Relaxed structures from a DFT study of these cases:
- an O vacancy near the interface of amorphous SiO2 on amorphous InGaZnO4 (model 2)
- an O vacancy with added 2 H near the interface of amorphous SiO2 on amorphous InGaZnO4 (model 2)

They can include metastable forms and reference structures, such as a clean host or a free molecule. Learned potentials proposed many of the starting structures, and made any amorphous part.

A periodic cell (Ga20H2In20O149Si35Zn20, charge +2), relaxed in r2SCAN:
246
Lattice="11 0 0 0 11 0 0 0 26.7144" pbc="T T T"
In 8.407 5.81 0.101
In 10.975 9.025 0.051
Zn 9.017 1.166 0.23
O 6.987 1.475 0.175
O 3.533 9.035 0.174
Zn 10.736 3.522 0.592
O 7.247 3.969 0.555
O 6.701 6.91 0.747
Zn 5.866 0.171 0.913
O 6.762 9.484 0.906
O 9.714 10.54 0.984
Ga 2.533 10.498 1.08
Zn 2.653 7.547 1.23
O 9.709 7.801 1.287
Zn 2.364 2.528 1.69
O 3.936 6.211 1.678
O 4.207 0.079 1.764
O 9.579 2.424 1.845
O 1.422 9.169 1.807
O 1.036 4.067 1.997
O 1.588 0.835 2.134
O 9.083 5.322 2.112
In 8.466 9.23 2.244
Zn 10.692 6.558 2.34
Zn 10.552 0.695 2.425
In 7.885 3.438 2.577
In 5.699 6.639 2.571
O 1.464 6.817 2.942
O 3.471 3.273 3.021
In 2.799 5.21 3.142
O 6.606 2.013 3.388
O 7.444 7.636 3.438
Ga 4.551 10.257 3.406
O 8.938 10.815 3.538
O 6.745 5.06 3.635
Ga 1.614 8.575 3.613
In 0.007 3.555 3.716
O 3.524 8.749 3.686
Ga 8.477 5.99 3.828
O 6.342 10.198 3.751
Zn 4.815 2.378 4.012
Zn 1.911 0.776 4.152
O 0.207 1.632 4.327
Ga 7.369 0.656 4.406
O 9.141 4.062 4.425
O 4.416 6.221 4.404
O 10.027 6.768 4.441
O 3.819 0.607 4.462
O 0.894 9.991 4.603
Zn 10.102 0.099 5.141
O 1.496 4.616 5.06
Zn 6.865 8.67 5.064
Ga 5.729 5.116 5.301
Ga 3.701 7.679 5.418
O 1.783 7.757 5.524
O 4.572 3.624 5.61
O 8.623 1.312 5.668
O 5.024 8.967 5.933
Ga 2.753 3.645 6.081
In 0.257 6.295 6.054
O 6.653 6.698 6.109
O 8.265 9.55 6.079
O 6.152 0.946 6.233
In 9.012 3.211 6.408
O 7.039 4.193 6.401
Ga 1.077 9.445 6.43
In 4.302 10.994 6.428
O 2.471 1.819 6.463
O 10.992 10.94 6.949
O 3.953 6.663 7.026
O 9.558 5.282 7.137
Zn 6.11 2.676 7.233
O 2.679 9.838 7.226
Zn 7.825 0.367 7.264
Ga 7.742 5.768 7.291
Ga 0.89 1.452 7.421
Zn 5.563 7.71 7.437
O 10.852 8.286 7.412
O 10.832 2.943 7.464
Ga 9.045 8.795 7.507
O 2.771 4.123 7.864
O 7.974 2.247 8.192
O 1.049 6.082 8.158
Ga 2.957 5.927 8.351
O 8.193 7.389 8.368
O 4.377 0.542 8.499
Zn 3.338 2.368 8.504
Zn 10.944 4.512 8.569
O 8.405 10.109 8.733
O 5.255 3.03 8.978
O 7.222 5.169 9.026
O 5.411 8.683 9.014
O 1.685 1.454 9.131
In 3.519 9.612 9.109
Ga 0.639 7.762 9.172
O 2.558 7.688 9.549
Ga 5.649 4.644 9.835
O 4.143 5.706 9.833
Ga 8.711 6.112 9.813
Ga 8.55 2.678 9.865
Zn 9.901 10.562 9.902
O 0.539 9.538 9.959
In 7.129 8.913 10.113
O 9.525 4.334 10.2
O 10.339 7.005 10.234
In 5.221 1.177 10.274
O 9.914 1.485 10.26
Ga 0.664 1.99 10.532
O 1.197 3.738 10.935
O 3.503 10.612 10.973
Ga 3.643 7.056 11.132
O 7.876 7.137 11.13
O 7.246 2.06 11.157
O 6.156 10.521 11.192
O 4.268 2.68 11.426
O 8.844 9.69 11.443
O 6.184 4.845 11.636
In 1.567 10.087 11.677
Ga 2.874 3.835 11.75
Zn 10.71 4.652 11.902
O 5.221 7.925 11.852
O 0.944 1.068 12.088
In 9.702 7.89 12.192
In 7.736 0.273 12.295
Zn 5.971 3.122 12.317
O 3.091 5.637 12.299
O 2.685 8.273 12.251
In 6.569 6.577 12.679
In 4.411 9.736 12.685
O 10.815 6.257 12.876
Zn 1.478 7.073 13.23
O 0.348 9.014 13.286
O 2.643 3.398 13.533
O 10.422 3.402 13.685
O 2.474 10.518 13.747
O 8.174 7.501 13.76
O 5.718 10.972 13.834
O 8.764 0.652 13.945
In 1.054 2.028 13.905
O 6.144 2.577 14.147
H 8.531 4.96 14.088
In 3.463 5.088 14.363
O 5.343 6.191 14.408
Si 1.172 9.858 14.44
H 6.999 2.877 14.573
Si 9.436 4.033 14.811
O 0.135 0.057 14.878
Si 5.62 1.157 14.925
O 2.21 6.568 15.116
Si 9.506 10.901 15.137
Si 8.255 7.98 15.314
O 9.076 9.364 15.329
O 4.123 1.433 15.416
O 8.332 2.977 15.467
O 4.125 8.248 15.607
Si 5.372 7.207 15.715
O 1.529 8.992 15.743
O 1.629 2.415 15.789
O 6.697 8.102 15.784
O 10.159 4.722 16.093
Si 2.601 7.838 16.081
O 6.655 1.104 16.166
O 3.898 3.958 16.204
Si 3.135 2.409 16.252
O 8.97 6.98 16.327
O 9.24 0.697 16.517
Si 8.071 1.792 16.596
O 5.139 6.19 16.946
Si 9.523 5.743 17.203
Si 4.703 4.721 17.47
O 2.617 7.614 17.657
O 3.153 2.018 17.793
O 5.988 3.862 17.858
O 8.301 5.045 17.993
O 8.072 2.408 18.07
O 10.584 6.275 18.274
O 0.731 0.853 18.476
Si 7.448 3.81 18.586
O 3.684 4.848 18.68
Si 1.987 1.838 18.897
Si 2.632 7.99 19.243
O 1.377 3.269 19.327
O 9.841 9.835 19.306
O 3.037 9.527 19.511
Si 10.842 0.098 19.624
Si 10.903 6.639 19.832
O 1.189 7.604 19.831
O 3.707 7.083 20.013
O 2.85 1.148 20.081
O 7.377 3.825 20.183
Si 3.837 5.493 20.175
O 9.925 1.192 20.413
O 9.733 7.508 20.542
O 0.16 5.237 20.612
Si 2.548 10.646 20.595
Si 1.28 4.066 20.737
O 5.308 5.265 20.718
Si 9.287 9.058 20.672
O 0.952 10.511 20.658
O 7.693 9.104 21.006
O 2.695 4.796 21.068
Si 6.499 4.447 21.406
O 7.751 0.594 21.946
Si 9.374 0.656 21.853
O 1.002 2.933 21.851
O 9.814 10.05 21.897
O 3.162 10.504 22.05
O 5.834 3.262 22.269
O 7.354 5.469 22.276
O 5.63 9.916 22.343
Si 7.22 10.063 22.261
O 10.021 1.592 22.994
Si 4.387 10.637 23.069
Si 0.458 2.31 23.229
O 4.862 1.128 23.444
O 9.62 5.004 23.428
O 8.792 7.425 23.381
Si 8.259 5.894 23.543
Si 5.291 2.658 23.644
O 7.819 9.763 23.747
O 1.377 1.238 24.045
O 3.939 3.398 24.208
O 0.479 3.505 24.302
O 0.933 6.034 24.283
Si 8.853 8.688 24.394
O 3.888 9.942 24.429
Si 10.776 4.925 24.525
O 6.453 2.858 24.772
O 3.207 7.36 24.815
O 10.296 9.192 24.838
O 7.553 5.649 24.946
Si 2.045 6.39 25.401
O 5.576 8.31 25.448
Si 3.997 8.659 25.388
Si 1.203 1.269 25.668
Si 3.453 3.546 25.738
O 8.157 8.199 25.81
O 2.728 4.973 25.943
O 10.237 4.947 26.079
O 10.785 1.828 26.227
O 2.382 2.364 26.277
O 1.526 10.801 26.256
Si 6.364 2.937 26.39
Si 6.725 8.251 26.546
O 1.285 7.163 26.602
O 4.755 3.203 26.696

A periodic cell (Ga20H2In20O149Si35Zn20), relaxed in r2SCAN:
246
Lattice="11 0 0 0 11 0 0 0 26.7144" pbc="T T T"
In 10.975 9.018 0.046
O 6.984 1.482 0.146
In 8.434 5.847 0.136
Zn 9.012 1.145 0.228
O 3.512 9.02 0.16
O 7.23 3.991 0.548
Zn 10.713 3.503 0.597
O 6.703 6.942 0.743
O 6.765 9.516 0.897
Zn 5.9 0.226 1.016
O 9.72 10.518 0.972
Ga 2.526 10.494 1.087
Zn 2.639 7.537 1.236
O 9.688 7.756 1.233
Zn 2.337 2.512 1.716
O 3.937 6.206 1.658
O 4.204 0.053 1.764
O 9.535 2.392 1.787
O 1.404 9.16 1.793
O 1.016 4.042 1.987
O 1.589 0.816 2.133
O 9.084 5.303 2.1
In 8.46 9.202 2.241
Zn 10.537 0.69 2.437
Zn 10.68 6.559 2.355
In 7.868 3.418 2.563
In 5.688 6.649 2.571
O 1.468 6.816 2.913
O 3.517 3.287 2.951
In 2.805 5.205 3.14
O 6.582 1.949 3.301
O 7.447 7.62 3.43
Ga 4.54 10.229 3.414
O 8.924 10.784 3.519
O 6.721 5.049 3.61
Ga 1.612 8.57 3.615
In 0.015 3.573 3.747
O 3.518 8.721 3.658
O 6.337 10.158 3.726
Ga 8.463 5.963 3.823
Zn 4.807 2.353 3.985
Zn 1.894 0.785 4.21
O 0.156 1.612 4.251
O 3.821 0.591 4.446
Ga 7.339 0.63 4.394
O 9.105 4.049 4.373
O 4.397 6.218 4.404
O 10.031 6.758 4.386
O 0.886 9.989 4.598
O 1.512 4.618 5.011
Zn 10.07 0.075 5.136
Zn 6.866 8.649 5.083
Ga 5.709 5.117 5.29
Ga 3.696 7.669 5.439
O 1.783 7.759 5.508
O 8.603 1.308 5.618
O 4.561 3.603 5.566
O 5.006 8.967 5.92
Ga 2.739 3.601 6.038
In 0.244 6.319 6.037
O 6.628 6.718 6.094
O 8.266 9.558 6.085
O 6.143 0.936 6.179
O 2.398 1.777 6.333
In 8.98 3.209 6.36
O 7.016 4.209 6.372
Ga 1.068 9.455 6.437
In 4.289 10.994 6.435
O 10.968 10.944 6.931
O 9.529 5.29 7.037
O 3.955 6.67 7.061
Zn 6.085 2.676 7.185
O 2.665 9.84 7.236
Zn 7.812 0.378 7.256
O 10.843 2.965 7.329
Ga 7.715 5.778 7.279
Ga 0.872 1.459 7.396
O 10.853 8.298 7.423
Zn 5.558 7.736 7.469
Ga 9.045 8.833 7.539
O 2.745 4.091 7.806
O 7.973 2.265 8.11
O 1.054 6.098 8.146
Ga 2.944 5.875 8.346
O 8.229 7.379 8.336
Zn 10.9 4.523 8.446
O 4.362 0.577 8.496
Zn 3.337 2.396 8.557
O 8.388 10.132 8.761
O 5.249 3.049 8.904
O 7.104 5.255 9.022
O 5.429 8.788 8.999
O 1.664 1.492 9.097
In 3.505 9.665 9.14
Ga 0.639 7.786 9.184
O 2.546 7.731 9.603
Ga 8.539 2.721 9.786
Ga 8.63 6.157 9.789
Ga 5.591 4.601 9.883
O 4.025 5.62 9.893
O 9.496 4.399 10.01
O 0.451 9.511 10.049
Zn 9.854 10.616 9.978
O 9.923 1.556 10.186
In 7.081 9.015 10.21
In 5.242 1.232 10.278
O 10.384 6.911 10.257
Ga 0.652 2.084 10.5
O 1.222 3.853 10.79
O 7.256 2.125 11.04
O 3.47 10.667 11.011
Ga 3.59 7.105 11.138
O 7.903 7.205 11.146
O 4.282 2.836 11.306
Zn 10.934 5.21 11.335
O 6.116 10.598 11.354
O 8.788 9.796 11.537
Ga 2.884 3.974 11.647
O 6.18 4.823 11.686
O 5.222 7.888 11.749
In 1.541 10.133 11.726
O 0.894 1.132 12.042
O 2.991 5.749 12.326
In 9.676 7.981 12.251
In 7.715 0.483 12.379
Zn 5.955 3.122 12.421
O 2.711 8.382 12.372
In 4.481 9.708 12.639
In 6.561 6.584 12.672
O 10.837 6.321 12.857
Zn 1.49 7.13 13.3
O 2.653 3.451 13.423
O 0.317 9.078 13.384
O 6.302 1.761 13.641
O 8.178 7.431 13.81
In 1.417 1.835 13.906
O 2.274 10.763 13.869
O 8.936 0.607 14.007
H 9.757 1.942 13.973
O 10.323 2.772 14.135
H 8.779 4.778 14.111
In 3.471 5.093 14.347
O 5.483 10.405 14.284
O 5.34 6.22 14.438
Si 1.101 9.896 14.572
Si 5.596 0.906 14.844
Si 9.402 3.822 15.036
O 2.205 6.531 15.178
O 0.098 10.991 15.225
O 4.161 1.556 15.258
Si 9.479 10.831 15.305
Si 8.257 7.892 15.364
O 9.057 9.284 15.412
O 8.205 2.961 15.701
O 4.132 8.21 15.733
O 1.733 2.527 15.777
Si 5.39 7.198 15.768
O 1.585 8.967 15.785
O 6.732 8.051 15.886
Si 2.612 7.79 16.139
O 6.502 1.032 16.199
Si 3.239 2.443 16.234
O 3.985 3.982 16.236
O 10.227 4.59 16.204
O 8.974 6.843 16.343
O 9.045 0.598 16.65
Si 7.879 1.709 16.694
O 5.209 6.19 17.018
Si 9.56 5.652 17.254
Si 4.737 4.738 17.516
O 2.576 7.553 17.722
O 3.231 1.963 17.76
O 5.987 3.886 17.997
O 8.388 4.916 18.087
O 7.903 2.264 18.206
O 10.61 6.267 18.299
O 0.776 0.827 18.448
Si 7.453 3.739 18.676
O 3.67 4.866 18.692
Si 2.045 1.812 18.847
O 1.429 3.239 19.297
Si 2.628 7.96 19.288
O 9.891 9.798 19.293
O 3.043 9.499 19.531
Si 10.873 0.084 19.594
Si 10.916 6.609 19.859
O 1.193 7.586 19.91
O 2.895 1.129 20.047
O 3.705 7.07 20.078
Si 3.844 5.475 20.193
O 7.426 3.809 20.277
O 9.937 1.176 20.364
O 0.18 5.189 20.61
O 9.736 7.479 20.557
Si 2.57 10.645 20.589
Si 1.307 4.02 20.716
O 5.321 5.247 20.717
Si 9.308 9.04 20.657
O 0.972 10.531 20.659
O 7.709 9.098 20.978
O 2.711 4.755 21.082
Si 6.496 4.439 21.446
Si 9.381 0.651 21.806
O 1.023 2.872 21.813
O 7.758 0.592 21.886
O 9.825 10.046 21.871
O 3.18 10.526 22.046
Si 7.231 10.065 22.227
O 5.802 3.248 22.275
O 7.304 5.479 22.339
O 5.64 9.914 22.318
O 10.018 1.584 22.951
Si 4.404 10.626 23.07
Si 0.462 2.287 23.203
O 9.611 5.025 23.42
O 8.773 7.446 23.373
O 4.894 1.105 23.471
Si 8.252 5.915 23.569
Si 5.284 2.649 23.66
O 7.837 9.794 23.712
O 1.37 1.22 24.03
O 3.918 3.37 24.204
O 0.472 3.503 24.245
O 0.936 6.023 24.266
Si 8.852 8.712 24.384
O 3.88 9.912 24.405
Si 10.772 4.917 24.512
O 6.453 2.89 24.765
O 3.214 7.339 24.801
O 10.305 9.191 24.818
O 7.576 5.683 24.984
Si 2.044 6.379 25.39
O 5.573 8.315 25.44
Si 3.991 8.644 25.386
Si 1.196 1.255 25.658
Si 3.44 3.528 25.74
O 8.143 8.255 25.792
O 2.721 4.961 25.928
O 10.24 4.926 26.06
O 10.773 1.819 26.186
O 1.529 10.791 26.244
O 2.369 2.351 26.259
Si 6.364 2.949 26.388
Si 6.719 8.282 26.546
O 1.283 7.159 26.581
O 4.749 3.193 26.681

A periodic cell (Ga20H2In20O149Si35Zn20), relaxed in r2SCAN:
246
Lattice="11 0 0 0 11 0 0 0 26.7144" pbc="T T T"
In 8.415 5.842 0.128
In 10.973 9.025 0.056
Zn 9.014 1.158 0.244
O 6.983 1.482 0.151
O 3.515 9.029 0.172
O 7.238 3.985 0.546
Zn 10.717 3.519 0.615
O 6.681 6.931 0.735
O 6.775 9.512 0.89
Zn 5.895 0.213 0.994
O 9.724 10.53 0.979
Ga 2.526 10.502 1.105
Zn 2.642 7.544 1.246
O 9.689 7.774 1.254
Zn 2.35 2.517 1.734
O 3.936 6.207 1.667
O 4.209 0.065 1.768
O 9.541 2.405 1.802
O 1.405 9.167 1.805
O 1.025 4.047 2.005
O 9.078 5.313 2.107
O 1.599 0.824 2.159
In 8.462 9.221 2.249
Zn 10.677 6.568 2.365
Zn 10.549 0.702 2.451
In 7.88 3.432 2.577
In 5.693 6.638 2.574
O 1.469 6.819 2.918
O 3.522 3.295 2.976
In 2.808 5.213 3.155
O 6.6 1.977 3.338
O 7.451 7.622 3.423
Ga 4.554 10.241 3.417
O 8.934 10.808 3.52
O 6.735 5.053 3.628
Ga 1.615 8.575 3.624
O 3.524 8.734 3.658
O 6.356 10.179 3.715
In 0.03 3.578 3.767
Ga 8.472 5.974 3.837
Zn 4.82 2.367 4.005
Zn 1.908 0.809 4.25
O 0.157 1.618 4.272
Ga 7.362 0.646 4.407
O 9.128 4.064 4.405
O 4.419 6.22 4.401
O 10.04 6.756 4.412
O 3.846 0.599 4.461
O 0.889 9.996 4.611
O 1.527 4.622 5.046
Zn 6.882 8.655 5.063
Zn 10.08 0.06 5.15
Ga 5.728 5.126 5.314
Ga 3.709 7.676 5.425
O 1.797 7.753 5.499
O 8.635 1.319 5.641
O 4.581 3.609 5.598
O 5.038 8.964 5.897
O 8.322 9.533 6.023
Ga 2.762 3.611 6.078
In 0.262 6.306 6.062
O 6.662 6.713 6.113
O 6.182 0.929 6.203
O 2.371 1.793 6.294
In 9.018 3.226 6.397
O 7.039 4.209 6.393
Ga 1.081 9.45 6.437
In 4.328 10.984 6.438
O 3.989 6.656 7.027
O 10.989 10.944 6.97
O 9.569 5.301 7.121
Zn 6.104 2.676 7.203
O 2.702 9.811 7.195
Zn 7.859 0.387 7.261
Ga 7.748 5.775 7.303
Ga 0.893 1.475 7.395
O 10.873 8.274 7.397
O 10.837 2.967 7.451
Zn 5.568 7.75 7.458
Ga 9.057 8.783 7.482
O 2.782 4.084 7.857
O 8.004 2.269 8.136
O 1.101 6.086 8.147
Ga 3.002 5.896 8.354
O 8.199 7.398 8.37
O 4.327 0.597 8.483
Zn 10.991 4.523 8.585
Zn 3.364 2.416 8.664
O 8.466 10.128 8.688
O 5.307 3.034 8.953
O 7.285 5.145 9.049
O 5.454 8.84 8.966
O 1.652 1.491 9.112
In 3.477 9.648 9.121
Ga 0.714 7.765 9.171
O 2.626 7.662 9.57
Zn 10.079 10.509 9.729
Ga 8.544 2.781 9.795
Ga 5.693 4.625 9.85
O 4.177 5.674 9.829
Ga 8.775 6.135 9.811
O 0.765 9.582 9.885
In 7.178 8.93 10.123
O 9.587 4.359 10.184
O 10.395 7.05 10.22
In 5.31 1.131 10.254
O 9.813 1.45 10.307
Ga 0.598 2.005 10.507
O 1.177 3.741 10.912
O 3.616 10.653 10.996
O 7.282 2.176 11.096
Ga 3.672 7.066 11.125
O 7.936 7.134 11.142
O 4.22 2.679 11.317
O 9.061 9.67 11.328
O 6.369 10.579 11.297
Ga 2.866 3.86 11.71
O 6.167 4.808 11.671
O 5.308 7.874 11.729
In 1.667 10.133 11.732
In 8.222 0.468 11.973
O 0.846 1.055 12.036
Zn 10.741 4.622 11.964
In 9.746 7.875 12.203
Zn 5.893 3.061 12.295
O 3.047 5.676 12.276
O 2.809 8.355 12.328
In 4.66 9.714 12.579
In 6.603 6.54 12.67
O 10.871 6.253 12.888
Zn 1.518 7.138 13.219
O 0.383 8.998 13.322
O 2.661 3.404 13.499
O 10.448 3.308 13.721
O 8.189 7.455 13.772
O 2.269 10.777 13.825
In 1.17 1.917 13.89
O 8.56 0.512 13.961
O 6.121 2.393 14.078
H 8.592 4.911 14.133
O 5.536 10.733 14.115
In 3.436 5.117 14.334
O 5.311 6.231 14.409
H 6.984 2.684 14.471
Si 1.083 9.921 14.492
Si 9.457 3.939 14.837
O 10.984 0.051 14.934
Si 5.53 1.062 14.966
O 2.202 6.609 15.131
Si 9.37 10.847 15.154
Si 8.252 7.916 15.325
O 4.054 1.494 15.424
O 9.084 9.283 15.39
O 8.312 2.907 15.469
Si 5.358 7.218 15.731
O 4.127 8.271 15.688
O 1.585 2.488 15.79
O 6.711 8.063 15.825
O 1.545 9.059 15.772
Si 2.589 7.875 16.091
O 6.527 1.141 16.248
O 3.861 4.004 16.225
O 10.153 4.614 16.155
Si 3.088 2.467 16.257
O 8.968 6.892 16.32
O 9.079 0.606 16.554
Si 7.977 1.764 16.617
O 5.142 6.202 16.974
Si 9.52 5.679 17.214
Si 4.681 4.742 17.478
O 2.564 7.617 17.673
O 3.114 2.061 17.801
O 5.956 3.872 17.885
O 8.294 5.028 18.044
O 8.031 2.398 18.09
O 10.577 6.242 18.286
O 0.696 0.874 18.477
Si 7.415 3.8 18.601
O 3.671 4.866 18.703
Si 1.952 1.864 18.893
Si 2.593 7.998 19.247
O 1.337 3.288 19.341
O 9.82 9.843 19.306
O 3.002 9.537 19.515
Si 10.814 0.112 19.62
Si 10.876 6.637 19.835
O 1.153 7.617 19.851
O 3.667 7.101 20.036
O 2.816 1.166 20.075
O 7.335 3.817 20.201
Si 3.815 5.51 20.192
O 9.895 1.2 20.416
O 9.697 7.51 20.529
O 0.139 5.251 20.645
Si 2.521 10.665 20.589
Si 9.263 9.063 20.665
O 0.925 10.531 20.66
Si 1.257 4.077 20.754
O 5.282 5.299 20.756
O 7.668 9.117 21.001
O 2.675 4.803 21.084
Si 6.469 4.451 21.422
O 7.733 0.601 21.95
Si 9.356 0.659 21.858
O 0.985 2.93 21.856
O 9.792 10.051 21.893
O 3.15 10.526 22.039
O 5.79 3.261 22.267
O 7.34 5.452 22.299
O 5.612 9.922 22.346
Si 7.202 10.069 22.264
O 10.01 1.587 22.998
Si 4.365 10.64 23.073
Si 0.449 2.306 23.239
O 9.622 5.017 23.43
O 8.77 7.432 23.368
O 4.848 1.126 23.456
Si 8.255 5.896 23.555
Si 5.269 2.661 23.654
O 7.814 9.77 23.74
O 1.371 1.235 24.047
O 3.916 3.397 24.212
O 0.472 3.509 24.298
O 0.937 6.031 24.279
Si 8.845 8.69 24.39
O 3.85 9.93 24.414
Si 10.774 4.928 24.535
O 6.443 2.875 24.761
O 3.215 7.35 24.81
O 10.294 9.179 24.828
O 7.565 5.657 24.963
Si 2.046 6.39 25.402
O 5.57 8.342 25.436
Si 3.985 8.661 25.393
Si 1.202 1.267 25.677
Si 3.442 3.543 25.75
O 8.142 8.21 25.796
O 2.721 4.973 25.943
O 10.236 4.949 26.081
O 10.78 1.829 26.212
O 2.378 2.361 26.275
O 1.53 10.801 26.261
Si 6.365 2.948 26.386
Si 6.715 8.276 26.544
O 1.285 7.173 26.59
O 4.754 3.205 26.687

A periodic cell (Ga20H2In20O149Si35Zn20, charge +1, net moment 1 μB), relaxed in r2SCAN:
246
Lattice="11 0 0 0 11 0 0 0 26.7144" pbc="T T T"
In 8.363 5.728 0.037
In 0.02 9.036 0.102
Zn 9.016 1.196 0.242
O 6.982 1.428 0.175
O 3.542 9.055 0.182
O 7.243 3.917 0.531
Zn 10.733 3.527 0.604
O 6.697 6.868 0.737
Zn 5.883 0.125 0.942
O 6.812 9.454 0.906
Ga 2.561 10.52 1.127
O 9.73 10.591 1.064
Zn 2.67 7.562 1.245
O 9.764 7.879 1.359
Zn 2.353 2.549 1.7
O 3.95 6.216 1.669
O 4.242 0.058 1.813
O 9.559 2.419 1.806
O 1.445 9.192 1.832
O 1.026 4.077 2.002
O 9.076 5.343 2.059
O 1.63 0.852 2.19
Zn 10.707 6.554 2.343
In 8.459 9.217 2.302
Zn 10.591 0.737 2.483
In 7.897 3.439 2.578
In 5.709 6.636 2.573
O 1.491 6.841 2.926
O 3.488 3.3 2.998
In 2.82 5.237 3.161
O 6.61 2.028 3.404
O 7.456 7.633 3.44
Ga 4.602 10.25 3.469
O 9.036 10.84 3.529
O 6.758 5.065 3.617
Ga 1.626 8.588 3.643
O 3.543 8.757 3.691
O 6.428 10.211 3.738
In 0.061 3.6 3.772
Ga 8.495 5.983 3.81
Zn 4.807 2.396 4.011
O 0.152 1.619 4.241
Zn 1.938 0.845 4.314
O 9.149 4.058 4.381
O 4.434 6.24 4.393
O 10.068 6.729 4.405
O 3.893 0.606 4.51
Ga 7.31 0.711 4.503
O 0.898 10.015 4.628
O 1.528 4.655 5.043
Zn 6.925 8.653 5.109
Zn 10.064 10.996 5.205
Ga 5.739 5.143 5.303
Ga 3.732 7.705 5.425
O 1.806 7.779 5.523
O 4.578 3.641 5.595
O 8.671 1.31 5.658
O 5.069 9.003 5.9
O 8.443 9.536 5.97
Ga 2.76 3.648 6.08
In 0.245 6.335 6.109
O 6.655 6.737 6.092
O 6.222 0.96 6.232
O 2.342 1.832 6.236
In 9.058 3.271 6.397
O 7.057 4.233 6.355
In 4.374 0.005 6.502
Ga 1.114 9.47 6.463
O 0.019 10.992 6.931
O 3.991 6.687 7.009
O 9.56 5.32 7.088
Zn 6.134 2.744 7.24
O 2.719 9.879 7.234
Ga 7.75 5.804 7.289
Zn 7.888 0.47 7.356
Ga 0.907 1.521 7.41
O 10.891 3.039 7.421
O 10.88 8.325 7.411
Zn 5.581 7.743 7.476
Ga 9.056 8.832 7.532
O 2.781 4.132 7.845
O 8.024 2.348 8.089
O 1.071 6.106 8.164
Ga 2.98 5.957 8.338
O 8.189 7.415 8.314
O 4.394 0.651 8.532
Zn 3.391 2.496 8.702
Zn 0.034 4.509 8.708
O 8.391 10.146 8.702
O 5.295 3.097 8.945
O 5.454 8.9 8.916
O 7.204 5.227 9.012
O 1.73 1.514 9.083
Ga 0.652 7.82 9.204
In 3.514 9.718 9.165
O 2.574 7.748 9.505
Ga 8.553 2.74 9.806
O 4.188 5.76 9.776
Ga 8.694 6.176 9.81
Ga 5.672 4.646 9.91
O 0.535 9.605 9.958
Zn 9.839 10.574 9.983
O 9.937 1.527 10.083
O 9.495 4.394 10.162
O 10.307 7.095 10.204
In 7.013 8.992 10.267
In 5.256 1.287 10.373
Ga 0.653 2.003 10.481
O 1.071 3.821 10.735
O 7.247 2.068 10.923
O 3.459 10.675 11.008
Ga 3.636 7.09 11.082
O 7.867 7.177 11.138
O 4.13 2.874 11.271
O 6.071 10.597 11.342
O 8.737 9.773 11.453
Ga 2.689 3.931 11.689
O 6.239 4.796 11.67
O 5.25 7.945 11.652
In 1.535 10.121 11.726
Zn 10.62 4.647 11.946
O 0.879 1.113 12.048
O 3.017 5.704 12.213
In 9.646 7.964 12.237
O 2.688 8.297 12.236
In 7.662 0.527 12.34
Zn 5.567 3.309 12.693
In 6.536 6.59 12.67
In 4.379 9.678 12.697
O 10.789 6.308 12.82
Zn 1.503 7.015 13.2
O 0.284 9.052 13.268
O 6.126 1.66 13.44
O 2.28 3.552 13.423
O 10.271 3.422 13.599
O 8.949 0.605 13.841
O 8.102 7.561 13.786
O 2.384 10.519 13.757
In 0.901 2.041 13.901
H 5.083 4.067 14.067
H 8.441 5.036 14.062
In 3.547 5.034 14.288
O 5.221 6.594 14.292
O 5.447 10.35 14.289
Si 1.112 9.838 14.469
Si 5.535 0.887 14.765
Si 9.292 4.039 14.755
O 0.133 0.037 14.996
O 2.287 6.542 15.055
Si 9.493 10.9 15.149
O 4.119 1.558 15.211
O 8.239 2.984 15.392
Si 8.2 8.008 15.353
O 9.046 9.373 15.368
Si 5.306 7.345 15.735
O 1.431 8.895 15.728
O 1.586 2.357 15.753
O 4.045 8.352 15.845
O 6.691 8.122 15.943
O 6.547 1.091 16.026
O 10.082 4.702 16.028
Si 2.539 7.783 16.099
Si 3.107 2.363 16.173
O 3.726 3.948 16.254
O 8.971 6.989 16.315
O 9.124 0.725 16.478
Si 7.927 1.806 16.469
O 5.059 6.152 16.819
Si 9.469 5.713 17.154
Si 4.606 4.727 17.42
O 3.138 1.852 17.695
O 2.432 7.477 17.672
O 5.889 3.877 17.827
O 8.231 5.029 17.94
O 7.925 2.384 17.976
O 10.526 6.198 18.266
O 0.708 0.773 18.471
Si 7.359 3.794 18.504
O 3.655 4.866 18.689
Si 2 1.744 18.828
Si 2.53 7.913 19.229
O 1.415 3.184 19.284
O 9.845 9.753 19.337
O 2.93 9.46 19.461
Si 10.823 0.042 19.628
Si 10.842 6.543 19.82
O 1.113 7.528 19.885
O 2.862 1.072 20.03
O 3.638 7.07 20.032
O 7.307 3.818 20.114
Si 3.804 5.481 20.181
O 9.883 1.122 20.414
O 0.126 5.126 20.576
O 9.677 7.413 20.555
Si 2.525 10.588 20.562
Si 1.279 3.984 20.687
Si 9.278 8.978 20.69
O 0.928 10.509 20.701
O 5.263 5.287 20.775
O 7.684 9.044 21.041
O 2.666 4.746 21.06
Si 6.492 4.45 21.364
O 1.011 2.848 21.813
Si 9.377 0.589 21.866
O 9.801 9.975 21.924
O 7.756 0.537 22
O 3.172 10.425 22.008
O 7.403 5.463 22.204
O 5.864 3.271 22.273
Si 7.224 10.005 22.293
O 5.635 9.87 22.381
O 10.042 1.528 22.998
Si 4.373 10.61 23.043
Si 0.477 2.261 23.205
O 4.82 1.122 23.369
O 9.643 4.961 23.401
O 8.864 7.384 23.407
Si 8.284 5.857 23.494
Si 5.285 2.636 23.614
O 7.81 9.691 23.786
O 1.392 1.203 24.056
O 3.944 3.384 24.204
O 0.511 3.479 24.261
O 0.944 6.02 24.297
Si 8.872 8.644 24.421
O 3.88 9.945 24.428
Si 10.796 4.891 24.5
O 6.438 2.781 24.764
O 3.217 7.361 24.839
O 7.535 5.589 24.874
O 10.282 9.213 24.909
Si 2.054 6.384 25.413
Si 4.005 8.671 25.397
O 5.588 8.326 25.464
Si 1.205 1.263 25.674
Si 3.456 3.533 25.732
O 8.179 8.102 25.824
O 2.741 4.965 25.945
O 10.232 4.914 26.048
O 10.783 1.827 26.217
O 2.377 2.362 26.279
O 1.525 10.808 26.305
Si 6.352 2.881 26.377
O 1.295 7.16 26.617
Si 6.744 8.217 26.552
O 4.752 3.173 26.691
